Relaxed surfaces of NiB (Pnma)

Miller indices refer to the conventional cell with roughly a = 5.4 Å, b = 3.0 Å, c = 3.9 Å. A slab's termination, or an adsorbate's site, needn't be the most stable one. Unless it was free, the lattice is the bulk crystal's, which may come from another functional.

A (210) slab (20 B and 20 Ni atoms), relaxed in r2SCAN:
40
Lattice="3.9295 0 0 0 8.0444 0 0 0 22.727" pbc="T T F"
B 3.434 3.627 7.075
B 2.461 7.649 7.075
Ni 2.451 1.676 7.248
Ni 3.443 5.698 7.248
B 0.481 2.25 7.535
B 1.483 6.273 7.535
Ni 0.483 0.06 7.56
Ni 1.481 4.082 7.56
B 3.503 1.431 8.933
B 2.392 5.453 8.933
Ni 3.478 3.585 9.186
Ni 2.417 7.607 9.186
Ni 1.478 1.991 9.575
Ni 0.487 6.013 9.575
B 0.469 0.104 9.735
B 1.496 4.126 9.735
B 2.426 3.284 11.01
B 3.468 7.306 11.01
Ni 3.455 1.409 11.121
Ni 2.439 5.432 11.121
Ni 0.474 3.826 11.606
Ni 1.491 7.848 11.606
B 1.503 1.951 11.717
B 0.461 5.973 11.717
B 2.434 1.109 12.992
B 3.46 5.131 12.992
Ni 2.452 3.244 13.152
Ni 3.442 7.267 13.152
Ni 0.452 1.65 13.541
Ni 1.513 5.673 13.541
B 0.427 3.804 13.794
B 1.538 7.827 13.794
Ni 2.448 1.153 15.167
B 3.448 2.985 15.192
Ni 3.446 5.175 15.167
B 2.446 7.007 15.192
Ni 1.478 3.559 15.479
Ni 0.487 7.582 15.479
B 0.496 1.608 15.652
B 1.469 5.63 15.652

A (210) slab with N added as an adsorbate (40 B, 1 N and 40 Ni atoms), relaxed in r2SCAN with the first 40 atoms held:
81
Lattice="7.8591 0 0 0 8.0444 0 0 0 22.727" pbc="T T F"
B 3.434 3.627 5.825
B 7.363 3.627 5.825
B 2.461 7.649 5.825
B 6.39 7.649 5.825
Ni 2.451 1.676 5.998
Ni 6.381 1.676 5.998
Ni 3.443 5.698 5.998
Ni 7.372 5.698 5.998
Ni 0.483 0.06 6.31
Ni 4.413 0.06 6.31
B 0.481 2.25 6.285
B 4.411 2.25 6.285
Ni 1.481 4.082 6.31
Ni 5.411 4.082 6.31
B 1.483 6.273 6.285
B 5.413 6.273 6.285
B 3.503 1.431 7.683
B 7.432 1.431 7.683
B 2.392 5.453 7.683
B 6.321 5.453 7.683
Ni 3.478 3.585 7.936
Ni 7.407 3.585 7.936
Ni 2.417 7.607 7.936
Ni 6.346 7.607 7.936
Ni 1.478 1.991 8.325
Ni 5.407 1.991 8.325
Ni 0.487 6.013 8.325
Ni 4.417 6.013 8.325
B 0.469 0.104 8.485
B 4.399 0.104 8.485
B 1.496 4.126 8.485
B 5.425 4.126 8.485
B 2.426 3.284 9.76
B 6.356 3.284 9.76
B 3.468 7.306 9.76
B 7.398 7.306 9.76
Ni 3.455 1.409 9.871
Ni 7.385 1.409 9.871
Ni 2.439 5.432 9.871
Ni 6.369 5.432 9.871
Ni 0.473 3.824 10.355
Ni 4.393 3.819 10.354
Ni 1.495 7.847 10.36
Ni 5.425 7.863 10.367
B 1.506 1.955 10.479
B 5.437 1.952 10.471
B 0.448 5.967 10.481
B 4.392 5.976 10.459
B 2.441 1.112 11.736
B 3.448 5.133 11.72
B 6.394 1.151 11.784
B 7.378 5.115 11.766
Ni 2.444 3.253 11.929
Ni 6.39 3.259 11.885
Ni 3.461 7.263 11.909
Ni 7.364 7.272 11.886
Ni 0.477 1.639 12.314
Ni 4.398 1.675 12.268
Ni 1.495 5.654 12.287
Ni 5.442 5.668 12.274
B 0.432 3.766 12.535
B 4.363 3.812 12.518
B 1.541 7.804 12.504
B 5.452 7.828 12.535
Ni 2.491 1.097 13.855
Ni 6.344 1.086 13.891
B 3.459 2.986 13.923
Ni 3.444 5.2 13.868
B 2.468 7.004 13.927
Ni 7.347 5.182 13.951
B 6.367 7.04 13.951
Ni 1.475 3.63 14.23
Ni 0.513 7.538 14.2
Ni 5.358 3.633 14.261
Ni 4.413 7.59 14.259
B 4.429 1.616 14.39
B 1.456 5.651 14.387
B 5.37 5.673 14.398
B 0.61 1.44 14.641
B 7.18 3.399 14.924
N 0.198 2.488 15.434

A (210) slab with O added as an adsorbate (40 B, 40 Ni and 1 O atoms), relaxed in r2SCAN with the first 40 atoms held:
81
Lattice="7.8591 0 0 0 8.0444 0 0 0 22.727" pbc="T T F"
B 3.434 3.627 5.825
B 7.363 3.627 5.825
B 2.461 7.649 5.825
B 6.39 7.649 5.825
Ni 2.451 1.676 5.998
Ni 6.381 1.676 5.998
Ni 3.443 5.698 5.998
Ni 7.372 5.698 5.998
Ni 0.483 0.06 6.31
Ni 4.413 0.06 6.31
B 0.481 2.25 6.285
B 4.411 2.25 6.285
Ni 1.481 4.082 6.31
Ni 5.411 4.082 6.31
B 1.483 6.273 6.285
B 5.413 6.273 6.285
B 3.503 1.431 7.683
B 7.432 1.431 7.683
B 2.392 5.453 7.683
B 6.321 5.453 7.683
Ni 3.478 3.585 7.936
Ni 7.407 3.585 7.936
Ni 2.417 7.607 7.936
Ni 6.346 7.607 7.936
Ni 1.478 1.991 8.325
Ni 5.407 1.991 8.325
Ni 0.487 6.013 8.325
Ni 4.417 6.013 8.325
B 0.469 0.104 8.485
B 4.399 0.104 8.485
B 1.496 4.126 8.485
B 5.425 4.126 8.485
B 2.426 3.284 9.76
B 6.356 3.284 9.76
B 3.468 7.306 9.76
B 7.398 7.306 9.76
Ni 3.455 1.409 9.871
Ni 7.385 1.409 9.871
Ni 2.439 5.432 9.871
Ni 6.369 5.432 9.871
Ni 0.476 3.826 10.37
Ni 4.39 3.819 10.365
B 4.379 5.965 10.447
Ni 5.425 7.837 10.371
Ni 1.488 7.851 10.36
B 5.435 1.945 10.458
B 1.507 1.96 10.472
B 0.471 5.978 10.478
B 2.437 1.11 11.738
B 6.379 1.112 11.736
B 3.421 5.134 11.738
B 7.389 5.132 11.744
Ni 6.373 3.249 11.901
Ni 3.428 7.249 11.905
Ni 7.38 7.264 11.936
Ni 2.433 3.256 11.958
Ni 5.42 5.696 12.199
Ni 4.391 1.647 12.265
Ni 0.454 1.652 12.285
Ni 1.487 5.681 12.345
B 4.366 3.811 12.53
B 5.453 7.832 12.538
B 0.447 3.82 12.584
B 1.543 7.824 12.561
Ni 3.517 5.222 13.834
Ni 7.254 5.168 13.804
Ni 2.478 1.187 13.881
Ni 6.368 1.186 13.902
B 3.445 3.013 13.929
B 7.346 3.002 13.911
B 2.431 7.036 13.928
B 6.394 7.047 13.948
Ni 5.394 3.564 14.236
Ni 4.428 7.62 14.221
Ni 0.481 7.692 14.237
Ni 1.477 3.488 14.311
B 4.43 1.644 14.395
B 0.511 1.664 14.407
B 5.39 5.678 14.356
B 1.735 5.856 14.919
O 1.328 4.997 15.761

A (210) slab with O added as an adsorbate (40 B, 40 Ni and 1 O atoms), relaxed in r2SCAN with the first 40 atoms held:
81
Lattice="7.8591 0 0 0 8.0444 0 0 0 22.727" pbc="T T F"
B 3.434 3.627 5.825
B 7.363 3.627 5.825
B 2.461 7.649 5.825
B 6.39 7.649 5.825
Ni 2.451 1.676 5.998
Ni 6.381 1.676 5.998
Ni 3.443 5.698 5.998
Ni 7.372 5.698 5.998
Ni 0.483 0.06 6.31
Ni 4.413 0.06 6.31
B 0.481 2.25 6.285
B 4.411 2.25 6.285
Ni 1.481 4.082 6.31
Ni 5.411 4.082 6.31
B 1.483 6.273 6.285
B 5.413 6.273 6.285
B 3.503 1.431 7.683
B 7.432 1.431 7.683
B 2.392 5.453 7.683
B 6.321 5.453 7.683
Ni 3.478 3.585 7.936
Ni 7.407 3.585 7.936
Ni 2.417 7.607 7.936
Ni 6.346 7.607 7.936
Ni 1.478 1.991 8.325
Ni 5.407 1.991 8.325
Ni 0.487 6.013 8.325
Ni 4.417 6.013 8.325
B 0.469 0.104 8.485
B 4.399 0.104 8.485
B 1.496 4.126 8.485
B 5.425 4.126 8.485
B 2.426 3.284 9.76
B 6.356 3.284 9.76
B 3.468 7.306 9.76
B 7.398 7.306 9.76
Ni 3.455 1.409 9.871
Ni 7.385 1.409 9.871
Ni 2.439 5.432 9.871
Ni 6.369 5.432 9.871
Ni 5.432 7.843 10.346
Ni 0.474 3.83 10.356
Ni 4.396 3.832 10.353
Ni 1.49 7.848 10.354
B 1.512 1.949 10.486
B 5.427 1.948 10.458
B 0.468 5.98 10.483
B 4.392 5.968 10.461
B 6.366 1.111 11.73
B 7.397 5.135 11.736
B 2.439 1.096 11.764
B 3.435 5.165 11.764
Ni 6.359 3.236 11.897
Ni 2.448 3.261 11.89
Ni 3.451 7.277 11.861
Ni 7.37 7.269 11.911
Ni 0.459 1.64 12.3
Ni 4.367 1.648 12.277
Ni 5.431 5.681 12.254
Ni 1.494 5.708 12.391
B 0.413 3.785 12.51
B 4.365 3.807 12.516
B 5.456 7.835 12.53
B 1.56 7.805 12.557
Ni 6.333 1.206 13.889
B 3.44 3.027 13.931
B 7.345 3 13.924
Ni 7.338 5.13 13.852
Ni 3.466 5.164 13.879
B 6.36 7.019 13.92
Ni 2.466 1.157 13.971
Ni 1.461 3.532 14.217
Ni 5.388 3.588 14.239
Ni 0.436 7.73 14.169
Ni 4.423 7.609 14.262
B 4.42 1.644 14.399
B 0.493 1.659 14.402
B 5.387 5.662 14.391
B 1.435 5.488 14.594
B 2.544 7.211 14.657
O 1.657 6.521 15.519

A (210) slab (40 B and 40 Ni atoms), relaxed in r2SCAN with the first 40 atoms held:
80
Lattice="7.8591 0 0 0 8.0444 0 0 0 22.727" pbc="T T F"
B 3.434 3.627 5.825
B 7.363 3.627 5.825
B 2.461 7.649 5.825
B 6.39 7.649 5.825
Ni 2.451 1.676 5.998
Ni 6.381 1.676 5.998
Ni 3.443 5.698 5.998
Ni 7.372 5.698 5.998
Ni 0.483 0.06 6.31
Ni 4.413 0.06 6.31
B 0.481 2.25 6.285
B 4.411 2.25 6.285
Ni 1.481 4.082 6.31
Ni 5.411 4.082 6.31
B 1.483 6.273 6.285
B 5.413 6.273 6.285
B 3.503 1.431 7.683
B 7.432 1.431 7.683
B 2.392 5.453 7.683
B 6.321 5.453 7.683
Ni 3.478 3.585 7.936
Ni 7.407 3.585 7.936
Ni 2.417 7.607 7.936
Ni 6.346 7.607 7.936
Ni 1.478 1.991 8.325
Ni 5.407 1.991 8.325
Ni 0.487 6.013 8.325
Ni 4.417 6.013 8.325
B 0.469 0.104 8.485
B 4.399 0.104 8.485
B 1.496 4.126 8.485
B 5.425 4.126 8.485
B 2.426 3.284 9.76
B 6.356 3.284 9.76
B 3.468 7.306 9.76
B 7.398 7.306 9.76
Ni 3.455 1.409 9.871
Ni 7.385 1.409 9.871
Ni 2.439 5.432 9.871
Ni 6.369 5.432 9.871
Ni 0.474 3.828 10.356
Ni 4.404 3.828 10.355
Ni 5.422 7.849 10.356
Ni 1.492 7.85 10.356
B 1.503 1.953 10.468
B 5.433 1.953 10.467
B 0.463 5.976 10.468
B 4.392 5.975 10.467
B 2.436 1.117 11.743
B 6.366 1.116 11.743
B 3.462 5.138 11.744
B 7.391 5.138 11.743
Ni 2.454 3.252 11.9
Ni 6.383 3.253 11.901
Ni 3.444 7.274 11.899
Ni 7.374 7.275 11.899
Ni 0.453 1.658 12.291
Ni 4.383 1.659 12.289
Ni 1.516 5.679 12.292
Ni 5.445 5.681 12.29
B 0.43 3.812 12.546
B 4.359 3.813 12.546
B 1.542 7.836 12.545
B 5.469 7.836 12.545
Ni 2.452 1.168 13.918
Ni 6.381 1.168 13.918
B 3.451 2.999 13.943
B 7.38 2.999 13.947
Ni 3.45 5.188 13.921
Ni 7.381 5.189 13.922
B 2.451 7.021 13.94
B 6.379 7.021 13.937
Ni 1.482 3.572 14.231
Ni 5.412 3.573 14.232
Ni 0.489 7.595 14.229
Ni 4.42 7.595 14.229
B 0.5 1.623 14.402
B 4.429 1.62 14.402
B 1.471 5.644 14.402
B 5.402 5.643 14.401
